Relaxed crystal structures

Re3Ir4 (P63/m), relaxed in r2SCAN:
{"group": "P6_3/m", "cell": {"a": 7.285, "c": 4.355}, "sites": [["Ir", "2c", "1/3", "2/3", 0.25], ["Ir", "6h", 0.0439, 0.2377, 0.25], ["Re", "6h", 0.4768, 0.3824, 0.25]]}

Pt (P63/mmc), relaxed in r2SCAN:
{"group": "P6_3/mmc", "cell": {"a": 2.734, "c": 4.76}, "sites": [["Pt", "2c", "1/3", "2/3", 0.25]]}

Pt6Sb (P63/m), relaxed in r2SCAN:
{"group": "P6_3/m", "cell": {"a": 7.363, "c": 4.785}, "sites": [["Sb", "2c", "1/3", "2/3", 0.25], ["Pt", "6h", 0.0436, 0.237, 0.25], ["Pt", "6h", 0.4691, 0.3773, 0.25]]}

Pt6In (P63/m), relaxed in r2SCAN:
{"group": "P6_3/m", "cell": {"a": 7.376, "c": 4.733}, "sites": [["In", "2c", "1/3", "2/3", 0.25], ["Pt", "6h", 0.0396, 0.2354, 0.25], ["Pt", "6h", 0.4641, 0.3766, 0.25]]}

Mo3N4 (P63/m), relaxed in r2SCAN:
{"group": "P6_3/m", "cell": {"a": 8.056, "c": 2.985}, "sites": [["Mo", "6h", 0.472, 0.1273, 0.25], ["N", "2c", "1/3", "2/3", 0.25], ["N", "6h", 0.3552, 0.3081, 0.25]]}

Cu3S4 (P63/m), relaxed in r2SCAN:
{"group": "P6_3/m", "cell": {"a": 9.646, "c": 3.65}, "sites": [["Cu", "6h", 0.1771, 0.7731, 0.25], ["S", "2c", "1/3", "2/3", 0.25], ["S", "6h", 0.3372, 0.0335, 0.25]]}

ReOs3Ir3H6 (P63/m), relaxed in r2SCAN:
{"group": "P6_3/m", "cell": {"a": 8.083, "c": 4.406}, "sites": [["Re", "2c", "1/3", "2/3", 0.25], ["Os", "6h", 0.0128, 0.1899, 0.25], ["Ir", "6h", 0.3968, 0.37, 0.25], ["H", "12i", 0.4913, 0.2574, 0.0482]]}

ReOs3Ir3 (Pbcm), relaxed in r2SCAN:
{"group": "Pbcm", "cell": {"a": 19.165, "b": 4.757, "c": 4.343}, "sites": [["Ir", "4d", 0.036, 0.5823, 0.25], ["Re", "4d", 0.1071, 0.0822, 0.25], ["Ir", "4d", 0.1786, 0.5824, 0.25], ["Ir", "4d", 0.2511, 0.0827, 0.25], ["Os", "4d", 0.3223, 0.5849, 0.25], ["Os", "4d", 0.3936, 0.0828, 0.25], ["Os", "4d", 0.4647, 0.5835, 0.25]]}

ReOs3Ir3 (R3m), relaxed in r2SCAN:
{"group": "R3m", "cell": {"a": 2.734, "c": 46.052}, "sites": [["Os", "3a", 0, 0, 0], ["Os", "3a", 0, 0, 0.3795], ["Os", "3a", 0, 0, 0.0922], ["Ir", "3a", 0, 0, 0.4749], ["Re", "3a", 0, 0, 0.8556], ["Ir", "3a", 0, 0, 0.5687], ["Ir", "3a", 0, 0, 0.2858]]}

Ir (P63/mmc), relaxed in r2SCAN:
{"group": "P6_3/mmc", "cell": {"a": 2.728, "c": 4.427}, "sites": [["Ir", "2c", "1/3", "2/3", 0.25]]}
